Relaxed surfaces of ScIr2O6 (P-31m)

Miller indices refer to the conventional cell with roughly a = 5.1 Å, c = 4.7 Å. A slab's termination, or an adsorbate's site, needn't be the most stable one. Unless it was free, the lattice is the bulk crystal's, which may come from another functional.

A (0001) slab with O added as an adsorbate (4 Ir, 13 O and 2 Sc atoms, net moment 1.5 μB), relaxed in RPBE with the first 12 atoms held:
19
Lattice="5.0976 0 0 -2.5488 4.4146 0 0 0 23.1282" pbc="T T F"
O 3.165 0 6.243
O 0.966 1.674 6.243
O -1.582 2.741 6.243
Ir 2.549 1.472 7.29
Ir 0 2.943 7.29
O 1.755 0 8.427
O -0.877 1.52 8.427
O 1.671 2.895 8.427
Sc 0 0 9.678
O 3.346 0 10.942
O 0.876 1.517 10.942
O -1.673 2.898 10.942
Ir 2.549 1.472 12.044
Ir 0 2.943 12.044
O 1.854 0 13.201
O -0.927 1.605 13.201
O 1.622 2.809 13.201
Sc 0 0 14.237
O 0 0 16.032

A (0001) slab (4 Ir, 12 O and 2 Sc atoms, net moment 0.1 μB), relaxed in RPBE with the first 12 atoms held:
18
Lattice="5.0976 0 0 -2.5488 4.4146 0 0 0 23.1282" pbc="T T F"
O 3.165 0 6.243
O 0.966 1.674 6.243
O -1.582 2.741 6.243
Ir 2.549 1.472 7.29
Ir 0 2.943 7.29
O 1.755 0 8.427
O -0.877 1.52 8.427
O 1.671 2.895 8.427
Sc 0 0 9.678
O 3.346 0 10.942
O 0.876 1.517 10.942
O -1.673 2.898 10.942
Ir 2.549 1.472 12.121
Ir 0 2.943 12.121
Sc 0 0 12.671
O 1.876 0 13.343
O -0.938 1.625 13.343
O 1.611 2.79 13.343

A (0001) slab with CO added as an adsorbate (1 C, 4 Ir, 13 O and 2 Sc atoms, net moment 0.1 μB), relaxed in RPBE with the first 10 atoms held:
20
Lattice="5.0976 0 0 -2.5488 4.4146 0 0 0 23.1282" pbc="T T F"
O 1.888 0 7.338
O -0.944 1.635 7.338
O 1.605 2.779 7.338
Sc 0 0 7.928
Ir 2.549 1.472 8.575
Ir 0 2.943 8.575
O 3.346 0 9.686
O 0.876 1.517 9.686
O -1.673 2.898 9.686
Sc 0 0 10.95
O 4.224 1.512 12.18
O 1.676 2.902 12.177
O -0.803 4.414 12.18
Ir 2.547 1.471 13.315
Ir 0.001 2.941 13.314
O 0.966 1.673 14.365
O -1.584 2.743 14.36
O 0.618 4.414 14.359
C 3.701 1.702 18.007
O -0.439 2.225 18.338

A (0001) slab with CO added as an adsorbate (1 C, 4 Ir, 13 O and 2 Sc atoms, net moment 0.1 μB), relaxed in RPBE with the first 12 atoms held:
20
Lattice="5.0976 0 0 -2.5488 4.4146 0 0 0 23.1282" pbc="T T F"
O 3.165 0 6.243
O 0.966 1.674 6.243
O -1.582 2.741 6.243
Ir 2.549 1.472 7.29
Ir 0 2.943 7.29
O 1.755 0 8.427
O -0.877 1.52 8.427
O 1.671 2.895 8.427
Sc 0 0 9.678
O 3.346 0 10.942
O 0.876 1.517 10.942
O -1.673 2.898 10.942
Ir 2.549 1.473 12.12
Ir -0.001 2.943 12.12
Sc -0.002 0.004 12.682
O 1.877 0.001 13.34
O -0.94 1.629 13.346
O 1.609 2.79 13.341
C 2.84 3.609 16.757
O 3.054 2.803 17.534

A (0001) slab with CO added as an adsorbate (1 C, 4 Ir, 13 O and 2 Sc atoms, net moment 0.1 μB), relaxed in RPBE with the first 12 atoms held:
20
Lattice="5.0976 0 0 -2.5488 4.4146 0 0 0 23.1282" pbc="T T F"
O 3.165 0 6.243
O 0.966 1.674 6.243
O -1.582 2.741 6.243
Ir 2.549 1.472 7.29
Ir 0 2.943 7.29
O 1.755 0 8.427
O -0.877 1.52 8.427
O 1.671 2.895 8.427
Sc 0 0 9.678
O 3.346 0 10.942
O 0.876 1.517 10.942
O -1.673 2.898 10.942
Ir 2.549 1.473 12.121
Ir -0.001 2.943 12.121
Sc 5.094 0.002 12.677
O 1.875 0.001 13.34
O 4.158 1.627 13.346
O 1.609 2.79 13.342
O 2.898 3.728 16.731
C 3.242 2.842 17.36

A (0001) slab with CO added as an adsorbate (1 C, 4 Ir, 13 O and 2 Sc atoms, net moment 1.2 μB), relaxed in RPBE with the first 12 atoms held:
20
Lattice="5.0976 0 0 -2.5488 4.4146 0 0 0 23.1282" pbc="T T F"
O 3.165 0 6.243
O 0.966 1.674 6.243
O -1.582 2.741 6.243
Ir 2.549 1.472 7.29
Ir 0 2.943 7.29
O 1.755 0 8.427
O -0.877 1.52 8.427
O 1.671 2.895 8.427
Sc 0 0 9.678
O 3.346 0 10.942
O 0.876 1.517 10.942
O -1.673 2.898 10.942
Ir 2.69 1.5 12.139
Ir -0.095 2.836 12.14
Sc -0.049 0.094 12.622
O 1.853 0.021 13.276
O 1.607 2.822 13.268
O 4.493 0.559 15.66
C 3.662 0.076 16.338
O 0.294 4.015 17.029

A (0001) slab (4 Ir, 12 O and 2 Sc atoms, net moment 0.1 μB), relaxed in RPBE with the first 9 atoms held:
18
Lattice="5.0976 0 0 -2.5488 4.4146 0 0 0 23.1282" pbc="T T F"
O 1.755 0 9.677
O -0.877 1.52 9.677
O 1.671 2.895 9.677
Sc 0 0 10.928
O 3.346 0 12.192
O 0.876 1.517 12.192
O -1.673 2.898 12.192
Ir 2.549 1.472 13.303
Ir 0 2.943 13.303
O 3.165 0 7.493
O 0.966 1.674 7.493
O -1.582 2.741 7.493
Ir 2.549 1.472 8.54
Ir 0 2.943 8.54
Sc 0 0 13.95
O 1.888 0 14.54
O -0.944 1.635 14.54
O 1.605 2.779 14.54

A (0001) slab (4 Ir, 12 O and 2 Sc atoms, net moment 0.1 μB), relaxed in RPBE with the first 9 atoms held:
18
Lattice="5.0976 0 0 -2.5488 4.4146 0 0 0 23.1282" pbc="T T F"
O 3.165 0 6.243
O 0.966 1.674 6.243
O -1.582 2.741 6.243
Ir 2.549 1.472 7.29
Ir 0 2.943 7.29
O 1.755 0 8.427
O -0.877 1.52 8.427
O 1.671 2.895 8.427
Sc 0 0 9.678
O 3.518 0 11.199
O 0.79 1.368 11.199
O -1.759 3.047 11.199
Ir 2.549 1.472 12.286
Ir 0 2.943 12.286
Sc 0 0 12.795
O 1.911 0 13.489
O -0.955 1.655 13.489
O 1.593 2.76 13.489

A (0001) slab (4 Ir, 12 O and 2 Sc atoms, net moment 0.1 μB), relaxed in RPBE with the first 9 atoms held:
18
Lattice="5.0976 0 0 -2.5488 4.4146 0 0 0 23.1282" pbc="T T F"
O 1.888 0 7.338
O -0.944 1.635 7.338
O 1.605 2.779 7.338
Sc 0 0 7.928
Ir 2.549 1.472 8.575
Ir 0 2.943 8.575
O 3.346 0 9.686
O 0.876 1.517 9.686
O -1.673 2.898 9.686
Sc 0 0 11.259
O 1.742 0 12.337
O -0.871 1.509 12.337
O 1.678 2.906 12.337
Ir 2.549 1.472 13.505
Ir 0 2.943 13.505
O 3.196 0 14.539
O 0.951 1.647 14.539
O -1.598 2.767 14.539

A (0001) slab with H added as an adsorbate (1 H, 12 Ir, 36 O and 6 Sc atoms, net moment 0.9 μB), relaxed in RPBE with the first 27 atoms held:
55
Lattice="0 8.8292 0 -7.6463 4.4146 0 0 0 23.1282" pbc="T T F"
O -0.944 1.635 7.338
O -3.493 2.779 7.338
O -5.758 4.415 7.338
O -0.661 4.415 7.338
O -3.493 6.05 7.338
O -6.042 7.194 7.338
O -0.944 7.194 7.338
O -3.209 8.829 7.338
O -6.042 10.464 7.338
Sc 0 0 7.928
Sc -2.549 4.415 7.928
Sc -5.098 8.829 7.928
Ir -2.549 1.472 8.575
Ir -5.098 2.943 8.575
Ir 0 2.943 8.575
Ir -5.098 5.886 8.575
Ir 0 5.886 8.575
Ir -2.549 7.358 8.575
O -1.673 2.898 9.686
O -4.3 4.415 9.686
O -6.771 5.931 9.686
O -1.673 5.931 9.686
O -4.222 7.313 9.686
O -6.849 8.829 9.686
O -1.751 8.829 9.686
O -4.222 10.346 9.686
O -6.771 11.727 9.686
Sc -0.048 8.746 11.249
Sc -5.074 8.87 11.21
Sc -2.537 4.435 11.289
O -5.96 7.335 12.242
O -3.414 2.915 12.326
O -0.751 4.334 12.348
O -3.518 5.931 12.348
O -0.919 7.237 12.345
O -3.348 8.826 12.339
O -5.975 10.343 12.339
O -0.82 1.423 12.379
O -6.004 4.416 12.379
Ir -2.526 1.474 13.485
Ir -5.107 2.964 13.485
Ir -5.188 5.938 13.491
Ir -7.556 7.306 13.491
Ir -2.597 7.356 13.517
Ir -7.624 10.258 13.517
O -1.531 2.781 14.475
O -4.472 4.48 14.475
O -1.609 6.042 14.498
O -4.198 7.218 14.53
O -6.943 8.803 14.53
O -1.894 8.833 14.546
O -4.111 10.538 14.52
O -6.696 11.605 14.546
O -6.737 5.99 14.849
H -7.229 5.138 14.852

A (0001) slab with H added as an adsorbate (1 H, 12 Ir, 36 O and 6 Sc atoms, net moment 0.9 μB), relaxed in RPBE with the first 27 atoms held:
55
Lattice="0 8.8292 0 -7.6463 4.4146 0 0 0 23.1282" pbc="T T F"
O -0.944 1.635 7.338
O -3.493 2.779 7.338
O -5.758 4.415 7.338
O -0.661 4.415 7.338
O -3.493 6.05 7.338
O -6.042 7.194 7.338
O -0.944 7.194 7.338
O -3.209 8.829 7.338
O -6.042 10.464 7.338
Sc 0 0 7.928
Sc -2.549 4.415 7.928
Sc -5.098 8.829 7.928
Ir -2.549 1.472 8.575
Ir -5.098 2.943 8.575
Ir 0 2.943 8.575
Ir -5.098 5.886 8.575
Ir 0 5.886 8.575
Ir -2.549 7.358 8.575
O -1.673 2.898 9.686
O -4.3 4.415 9.686
O -6.771 5.931 9.686
O -1.673 5.931 9.686
O -4.222 7.313 9.686
O -6.849 8.829 9.686
O -1.751 8.829 9.686
O -4.222 10.346 9.686
O -6.771 11.727 9.686
Sc -0.062 8.829 11.215
Sc -2.44 4.415 11.256
Sc -5.107 8.829 11.284
O -5.933 4.415 12.234
O -0.87 1.514 12.349
O -5.921 7.237 12.339
O -0.87 7.315 12.349
O -3.362 8.829 12.342
O -5.921 10.422 12.339
O -3.368 2.987 12.372
O -0.689 4.415 12.352
O -3.368 5.843 12.372
Ir -2.563 1.502 13.489
Ir -5.105 3.048 13.48
Ir -5.105 5.781 13.48
Ir -7.611 7.32 13.523
Ir -2.563 7.327 13.489
Ir -7.611 10.338 13.523
O -6.691 5.996 14.549
O -4.194 7.116 14.479
O -6.952 8.829 14.503
O -1.992 8.829 14.516
O -4.194 10.542 14.479
O -6.691 11.662 14.549
O -1.573 2.742 14.554
O -1.573 6.087 14.554
O -4.323 4.415 14.812
H -4.907 4.415 15.6

A (0001) slab (12 Ir, 36 O and 6 Sc atoms, net moment 0.3 μB), relaxed in RPBE with the first 27 atoms held:
54
Lattice="0 8.8292 0 -7.6463 4.4146 0 0 0 23.1282" pbc="T T F"
O -0.944 1.635 7.338
O -3.493 2.779 7.338
O -5.758 4.415 7.338
O -0.661 4.415 7.338
O -3.493 6.05 7.338
O -6.042 7.194 7.338
O -0.944 7.194 7.338
O -3.209 8.829 7.338
O -6.042 10.464 7.338
Sc 0 0 7.928
Sc -2.549 4.415 7.928
Sc -5.098 8.829 7.928
Ir -2.549 1.472 8.575
Ir -5.098 2.943 8.575
Ir 0 2.943 8.575
Ir -5.098 5.886 8.575
Ir 0 5.886 8.575
Ir -2.549 7.358 8.575
O -1.673 2.898 9.686
O -4.3 4.415 9.686
O -6.771 5.931 9.686
O -1.673 5.931 9.686
O -4.222 7.313 9.686
O -6.849 8.829 9.686
O -1.751 8.829 9.686
O -4.222 10.346 9.686
O -6.771 11.727 9.686
Sc -0.043 8.755 11.247
Sc -5.069 8.879 11.232
Sc -2.536 4.437 11.295
O -5.951 7.351 12.234
O -0.916 7.242 12.347
O -3.343 8.824 12.343
O -5.979 10.346 12.343
O -0.842 1.448 12.35
O -3.418 2.909 12.35
O -0.782 4.342 12.364
O -5.971 4.41 12.35
O -3.495 5.909 12.364
Ir -2.523 1.468 13.495
Ir -5.113 2.964 13.495
Ir 0.001 5.837 13.513
Ir -5.217 5.926 13.501
Ir -7.552 7.274 13.501
Ir -2.592 7.334 13.513
O -1.529 2.759 14.498
O -4.493 4.47 14.498
O -1.611 6.039 14.524
O -4.202 7.204 14.529
O -6.953 8.792 14.529
O -1.93 8.813 14.535
O -4.106 10.547 14.524
O -6.695 11.564 14.535
O -6.737 5.989 14.684

A (0001) slab with CH3 added as an adsorbate (1 C, 3 H, 12 Ir, 36 O and 6 Sc atoms, net moment 1 μB), relaxed in RPBE with the first 27 atoms held:
58
Lattice="0 8.8292 0 -7.6463 4.4146 0 0 0 23.1282" pbc="T T F"
O -0.944 1.635 7.338
O -3.493 2.779 7.338
O -5.758 4.415 7.338
O -0.661 4.415 7.338
O -3.493 6.05 7.338
O -6.042 7.194 7.338
O -0.944 7.194 7.338
O -3.209 8.829 7.338
O -6.042 10.464 7.338
Sc 0 0 7.928
Sc -2.549 4.415 7.928
Sc -5.098 8.829 7.928
Ir -2.549 1.472 8.575
Ir -5.098 2.943 8.575
Ir 0 2.943 8.575
Ir -5.098 5.886 8.575
Ir 0 5.886 8.575
Ir -2.549 7.358 8.575
O -1.673 2.898 9.686
O -4.3 4.415 9.686
O -6.771 5.931 9.686
O -1.673 5.931 9.686
O -4.222 7.313 9.686
O -6.849 8.829 9.686
O -1.751 8.829 9.686
O -4.222 10.346 9.686
O -6.771 11.727 9.686
Sc -2.6 4.517 11.246
Sc -7.61 13.193 11.215
Sc -5.079 8.814 11.291
O -0.856 1.499 12.214
O -5.893 4.421 12.345
O -0.868 7.318 12.342
O -5.95 10.322 12.349
O -3.374 3.002 12.364
O -0.898 4.43 12.36
O -3.469 6.027 12.356
O -6.06 7.315 12.351
O -3.29 8.915 12.352
Ir -2.441 1.541 13.477
Ir -5.053 2.945 13.485
Ir -0.1 2.893 13.475
Ir -5.141 5.897 13.525
Ir -0.012 5.856 13.485
Ir -2.523 7.408 13.524
O -6.759 6.027 14.527
O -4.155 7.213 14.51
O -7.023 8.749 14.488
O -1.819 8.875 14.523
O -4.052 10.466 14.49
O -6.637 11.509 14.512
O -4.483 4.419 14.56
O -1.573 6.102 14.562
O -1.715 2.99 14.74
C -1.549 2.718 16.156
H -1.029 1.771 16.338
H -2.559 2.697 16.586
H -0.981 3.564 16.566

A (0001) slab with H added as an adsorbate (1 H, 4 Ir, 12 O and 2 Sc atoms, net moment 0.7 μB), relaxed in RPBE with the first 10 atoms held:
19
Lattice="5.0976 0 0 -2.5488 4.4146 0 0 0 23.1282" pbc="T T F"
O 1.888 0 7.338
O -0.944 1.635 7.338
O 1.605 2.779 7.338
Sc 0 0 7.928
Ir 2.549 1.472 8.575
Ir 0 2.943 8.575
O 3.346 0 9.686
O 0.876 1.517 9.686
O -1.673 2.898 9.686
Sc 0 0 10.95
O 1.657 2.87 12.108
O 4.206 1.465 12.225
O -0.835 4.375 12.225
Ir 2.52 1.496 13.311
Ir 0.036 2.931 13.311
O 3.235 0.033 14.321
O -1.589 2.818 14.321
H 0.425 0.738 14.623
O 0.918 1.59 14.613

A (0001) slab with H added as an adsorbate (1 H, 4 Ir, 12 O and 2 Sc atoms, net moment 0.9 μB), relaxed in RPBE with the first 10 atoms held:
19
Lattice="5.0976 0 0 -2.5488 4.4146 0 0 0 23.1282" pbc="T T F"
O 1.888 0 7.338
O -0.944 1.635 7.338
O 1.605 2.779 7.338
Sc 0 0 7.928
Ir 2.549 1.472 8.575
Ir 0 2.943 8.575
O 3.346 0 9.686
O 0.876 1.517 9.686
O -1.673 2.898 9.686
Sc 0 0 10.95
O 1.782 0 12.152
O -0.848 1.488 12.213
O 1.701 2.927 12.213
Ir 2.509 1.472 13.31
Ir -0.04 2.943 13.31
O 0.925 1.672 14.365
O 3.474 2.743 14.365
O 3.221 0 14.58
H 2.623 0 15.354

A (0001) slab with OH added as an adsorbate (1 H, 4 Ir, 13 O and 2 Sc atoms, net moment 0.1 μB), relaxed in RPBE with the first 12 atoms held:
20
Lattice="5.0976 0 0 -2.5488 4.4146 0 0 0 23.1282" pbc="T T F"
O 3.165 0 6.243
O 0.966 1.674 6.243
O -1.582 2.741 6.243
Ir 2.549 1.472 7.29
Ir 0 2.943 7.29
O 1.755 0 8.427
O -0.877 1.52 8.427
O 1.671 2.895 8.427
Sc 0 0 9.678
O 3.346 0 10.942
O 0.876 1.517 10.942
O -1.673 2.898 10.942
Ir 2.548 1.472 12.037
Ir 0 2.944 12.037
O 1.826 0.001 13.227
O -0.911 1.578 13.229
O 1.635 2.834 13.227
Sc -0.004 0.007 14.148
O -2.51 4.368 16.041
H 4.886 0.357 16.88

A (0001) slab with C added as an adsorbate (1 C, 4 Ir, 12 O and 2 Sc atoms, net moment 1.4 μB), relaxed in RPBE with the first 10 atoms held:
19
Lattice="5.0976 0 0 -2.5488 4.4146 0 0 0 23.1282" pbc="T T F"
O 1.888 0 7.338
O -0.944 1.635 7.338
O 1.605 2.779 7.338
Sc 0 0 7.928
Ir 2.549 1.472 8.575
Ir 0 2.943 8.575
O 3.346 0 9.686
O 0.876 1.517 9.686
O -1.673 2.898 9.686
Sc 0 0 10.95
O 1.857 0 12.213
O -0.929 1.608 12.213
O 1.62 2.806 12.213
Ir 2.549 1.472 13.312
Ir 0 2.943 13.312
C 0 0 14.446
O 3.786 0 14.49
O 0.656 1.136 14.49
O -1.893 3.279 14.49

A (0001) slab with C added as an adsorbate (1 C, 4 Ir, 12 O and 2 Sc atoms, net moment 0.9 μB), relaxed in RPBE with the first 10 atoms held:
19
Lattice="5.0976 0 0 -2.5488 4.4146 0 0 0 23.1282" pbc="T T F"
O 1.888 0 7.338
O -0.944 1.635 7.338
O 1.605 2.779 7.338
Sc 0 0 7.928
Ir 2.549 1.472 8.575
Ir 0 2.943 8.575
O 3.346 0 9.686
O 0.876 1.517 9.686
O -1.673 2.898 9.686
Sc 0 0 10.95
Ir 2.549 1.472 12.33
O -0.665 1.532 12.444
O 1.554 3.073 12.444
O -0.889 4.224 12.444
Ir 0 2.943 13.806
C 2.549 1.472 14.867
O 3.074 0.257 14.951
O 1.234 1.624 14.951
O 3.338 2.534 14.951

A (0001) slab with C added as an adsorbate (1 C, 4 Ir, 12 O and 2 Sc atoms, net moment 1.9 μB), relaxed in RPBE with the first 12 atoms held:
19
Lattice="5.0976 0 0 -2.5488 4.4146 0 0 0 23.1282" pbc="T T F"
O 3.165 0 6.243
O 0.966 1.674 6.243
O -1.582 2.741 6.243
Ir 2.549 1.472 7.29
Ir 0 2.943 7.29
O 1.755 0 8.427
O -0.877 1.52 8.427
O 1.671 2.895 8.427
Sc 0 0 9.678
O 3.346 0 10.942
O 0.876 1.517 10.942
O -1.673 2.898 10.942
Ir 2.549 1.472 12.05
Ir 0 2.943 12.161
Sc 0 0 12.678
O 1.844 0.31 13.677
O 3.907 1.442 13.677
O 1.896 2.663 13.677
C 2.549 1.472 14.471

A (0001) slab with C added as an adsorbate (1 C, 4 Ir, 12 O and 2 Sc atoms, net moment 1.3 μB), relaxed in RPBE with the first 12 atoms held:
19
Lattice="5.0976 0 0 -2.5488 4.4146 0 0 0 23.1282" pbc="T T F"
O 3.165 0 6.243
O 0.966 1.674 6.243
O -1.582 2.741 6.243
Ir 2.549 1.472 7.29
Ir 0 2.943 7.29
O 1.755 0 8.427
O -0.877 1.52 8.427
O 1.671 2.895 8.427
Sc 0 0 9.678
O 3.346 0 10.942
O 0.876 1.517 10.942
O -1.673 2.898 10.942
Ir 2.502 1.334 12.147
Ir -0.047 3.08 12.147
Sc 0.092 0 12.595
O -0.905 1.613 13.274
O 1.644 2.801 13.274
O 1.112 0 16.152
C 1.851 0 17.02

A (0001) slab with N added as an adsorbate (4 Ir, 1 N, 12 O and 2 Sc atoms, net moment 1.1 μB), relaxed in RPBE with the first 10 atoms held:
19
Lattice="5.0976 0 0 -2.5488 4.4146 0 0 0 23.1282" pbc="T T F"
O 1.888 0 7.338
O -0.944 1.635 7.338
O 1.605 2.779 7.338
Sc 0 0 7.928
Ir 2.549 1.472 8.575
Ir 0 2.943 8.575
O 3.346 0 9.686
O 0.876 1.517 9.686
O -1.673 2.898 9.686
Sc 0 0 10.95
O -0.856 1.52 12.182
O 1.661 2.914 12.182
O -0.805 4.396 12.182
Ir 2.549 1.472 13.216
Ir 0 2.943 13.397
O 0.815 1.485 14.398
O -1.67 2.967 14.398
O 0.856 4.378 14.398
N 2.549 1.472 15.1

A (0001) slab with N added as an adsorbate (4 Ir, 1 N, 12 O and 2 Sc atoms, net moment 1.5 μB), relaxed in RPBE with the first 12 atoms held:
19
Lattice="5.0976 0 0 -2.5488 4.4146 0 0 0 23.1282" pbc="T T F"
O 3.165 0 6.243
O 0.966 1.674 6.243
O -1.582 2.741 6.243
Ir 2.549 1.472 7.29
Ir 0 2.943 7.29
O 1.755 0 8.427
O -0.877 1.52 8.427
O 1.671 2.895 8.427
Sc 0 0 9.678
O 3.346 0 10.942
O 0.876 1.517 10.942
O -1.673 2.898 10.942
Ir 2.524 1.565 12.229
Ir -0.009 2.977 12.161
Sc 2.43 4.381 12.507
O 1.725 0.027 13.251
O -0.869 1.578 13.326
N 2.172 2.496 13.878
O 1.072 3.161 13.887

A (0001) slab with O added as an adsorbate (12 Ir, 37 O and 6 Sc atoms, net moment 5.9 μB), relaxed in RPBE with the first 27 atoms held:
55
Lattice="0 8.8292 0 -7.6463 4.4146 0 0 0 23.1282" pbc="T T F"
O -1.582 2.741 6.243
O -4.482 4.415 6.243
O -6.68 6.089 6.243
O -1.582 6.089 6.243
O -4.131 7.155 6.243
O -7.03 8.829 6.243
O -1.933 8.829 6.243
O -4.131 10.503 6.243
O -6.68 11.57 6.243
Ir -2.549 1.472 7.29
Ir -5.098 2.943 7.29
Ir 0 2.943 7.29
Ir -5.098 5.886 7.29
Ir 0 5.886 7.29
Ir -2.549 7.358 7.29
O -0.877 1.52 8.427
O -3.426 2.895 8.427
O -5.891 4.415 8.427
O -0.794 4.415 8.427
O -3.426 5.934 8.427
O -5.975 7.309 8.427
O -0.877 7.309 8.427
O -3.343 8.829 8.427
O -5.975 10.349 8.427
Sc 0 0 9.678
Sc -2.549 4.415 9.678
Sc -5.098 8.829 9.678
O -6.839 11.846 11.016
O -1.785 3.091 11.102
O -4.182 4.337 11.243
O -1.665 5.79 11.243
O -4.308 7.462 11.153
O -6.857 5.758 11.272
O -6.656 8.701 11.272
O -1.558 8.818 11.272
O -4.207 10.115 11.272
Ir -7.506 10.345 12.248
Ir -5.206 11.673 12.248
Ir -2.451 1.56 12.304
Ir -0.126 2.903 12.304
Ir -5.07 5.895 12.298
Ir -2.57 7.339 12.298
Sc -2.607 4.516 12.802
Sc -5.012 8.681 12.831
Sc -0.047 0.082 12.907
O -3.598 2.826 13.38
O -5.757 4.393 13.407
O -0.648 4.529 13.38
O -0.926 7.183 13.407
O -6.173 7.134 13.466
O -3.091 8.913 13.466
O -3.525 6.105 13.625
O -5.981 10.359 13.567
O -1.168 2.024 13.926
O -0.588 1.019 14.674

A (0001) slab with O added as an adsorbate (12 Ir, 37 O and 6 Sc atoms, net moment 1.7 μB), relaxed in RPBE with the first 27 atoms held:
55
Lattice="0 8.8292 0 -7.6463 4.4146 0 0 0 23.1282" pbc="T T F"
O -0.944 1.635 7.338
O -3.493 2.779 7.338
O -5.758 4.415 7.338
O -0.661 4.415 7.338
O -3.493 6.05 7.338
O -6.042 7.194 7.338
O -0.944 7.194 7.338
O -3.209 8.829 7.338
O -6.042 10.464 7.338
Sc 0 0 7.928
Sc -2.549 4.415 7.928
Sc -5.098 8.829 7.928
Ir -2.549 1.472 8.575
Ir -5.098 2.943 8.575
Ir 0 2.943 8.575
Ir -5.098 5.886 8.575
Ir 0 5.886 8.575
Ir -2.549 7.358 8.575
O -1.673 2.898 9.686
O -4.3 4.415 9.686
O -6.771 5.931 9.686
O -1.673 5.931 9.686
O -4.222 7.313 9.686
O -6.849 8.829 9.686
O -1.751 8.829 9.686
O -4.222 10.346 9.686
O -6.771 11.727 9.686
Sc -2.607 4.413 11.22
Sc -5.022 8.828 11.252
Sc -0.018 8.83 11.278
O -0.833 4.415 12.247
O -0.848 1.59 12.34
O -3.435 2.903 12.346
O -5.927 4.414 12.337
O -3.434 5.926 12.345
O -0.846 7.242 12.341
O -3.273 8.829 12.349
O -5.934 7.386 12.359
O -5.933 10.27 12.357
Ir -2.541 1.508 13.518
Ir -0.013 3.032 13.481
Ir -0.01 5.8 13.482
Ir -5.126 5.907 13.495
Ir -2.54 7.321 13.518
Ir -5.13 11.749 13.496
O -1.609 2.82 14.531
O -4.53 4.414 14.522
O -1.608 6.008 14.53
O -6.75 6.112 14.492
O -1.889 8.83 14.499
O -6.751 11.55 14.498
O -4.149 7.163 14.55
O -4.151 10.493 14.55
O -6.87 8.83 14.798
O -7.014 8.83 16.086

A (0001) slab with O2H added as an adsorbate (1 H, 12 Ir, 38 O and 6 Sc atoms, net moment 5 μB), relaxed in RPBE with the first 27 atoms held:
57
Lattice="0 8.8292 0 -7.6463 4.4146 0 0 0 23.1282" pbc="T T F"
O -1.582 2.741 6.243
O -4.482 4.415 6.243
O -6.68 6.089 6.243
O -1.582 6.089 6.243
O -4.131 7.155 6.243
O -7.03 8.829 6.243
O -1.933 8.829 6.243
O -4.131 10.503 6.243
O -6.68 11.57 6.243
Ir -2.549 1.472 7.29
Ir -5.098 2.943 7.29
Ir 0 2.943 7.29
Ir -5.098 5.886 7.29
Ir 0 5.886 7.29
Ir -2.549 7.358 7.29
O -0.877 1.52 8.427
O -3.426 2.895 8.427
O -5.891 4.415 8.427
O -0.794 4.415 8.427
O -3.426 5.934 8.427
O -5.975 7.309 8.427
O -0.877 7.309 8.427
O -3.343 8.829 8.427
O -5.975 10.349 8.427
Sc 0 0 9.678
Sc -2.549 4.415 9.678
Sc -5.098 8.829 9.678
O -6.786 5.906 10.92
O -1.76 5.783 11.025
O -4.303 10.21 11.117
O -1.641 3.046 11.208
O -4.186 4.518 11.21
O -1.671 8.882 11.152
O -6.767 11.824 11.157
O -4.231 7.514 11.253
O -6.675 8.926 11.256
Ir -2.557 1.488 12.231
Ir -5.081 2.946 12.233
Ir -5.23 5.984 12.218
Ir -0.091 5.98 12.222
Ir -7.499 7.291 12.218
Ir -2.428 7.328 12.218
Sc -2.576 4.371 12.776
Sc -5.036 8.945 12.791
O -0.888 1.536 13.313
O -0.64 4.332 13.34
O -5.871 4.418 13.314
O -3.576 6.03 13.342
O -3.119 8.761 13.408
O -6.151 10.514 13.409
O -3.493 2.777 13.566
O -0.951 7.195 13.555
O -6.005 7.262 13.574
Sc -7.617 4.465 14.371
O -7.423 4.992 16.273
O -0.345 8.034 16.397
H -1.216 8.208 16.806

A (0001) slab with O2H added as an adsorbate (1 H, 12 Ir, 38 O and 6 Sc atoms, net moment 1.1 μB), relaxed in RPBE with the first 27 atoms held:
57
Lattice="0 8.8292 0 -7.6463 4.4146 0 0 0 23.1282" pbc="T T F"
O -0.944 1.635 7.338
O -3.493 2.779 7.338
O -5.758 4.415 7.338
O -0.661 4.415 7.338
O -3.493 6.05 7.338
O -6.042 7.194 7.338
O -0.944 7.194 7.338
O -3.209 8.829 7.338
O -6.042 10.464 7.338
Sc 0 0 7.928
Sc -2.549 4.415 7.928
Sc -5.098 8.829 7.928
Ir -2.549 1.472 8.575
Ir -5.098 2.943 8.575
Ir 0 2.943 8.575
Ir -5.098 5.886 8.575
Ir 0 5.886 8.575
Ir -2.549 7.358 8.575
O -1.673 2.898 9.686
O -4.3 4.415 9.686
O -6.771 5.931 9.686
O -1.673 5.931 9.686
O -4.222 7.313 9.686
O -6.849 8.829 9.686
O -1.751 8.829 9.686
O -4.222 10.346 9.686
O -6.771 11.727 9.686
Sc -7.613 13.187 11.215
Sc -2.6 4.503 11.252
Sc -5.087 8.812 11.284
O -0.854 1.48 12.231
O -5.897 4.413 12.346
O -6.061 7.314 12.34
O -0.873 7.313 12.346
O -3.302 8.907 12.341
O -5.961 10.325 12.342
O -3.373 2.986 12.368
O -0.899 4.414 12.368
O -3.475 6.019 12.352
Ir -2.451 1.514 13.479
Ir -5.058 2.94 13.486
Ir -0.085 2.88 13.479
Ir -5.144 5.89 13.522
Ir -0.016 5.85 13.486
Ir -2.528 7.4 13.522
O -6.752 6.026 14.546
O -4.164 7.212 14.502
O -7.027 8.749 14.48
O -1.842 8.86 14.546
O -4.063 10.461 14.48
O -6.646 11.511 14.51
O -4.482 4.415 14.554
O -1.582 6.088 14.554
O -1.664 2.882 14.804
H -1.38 2.392 15.605
O -1.262 2.549 18.168
O -1.681 3.514 18.793
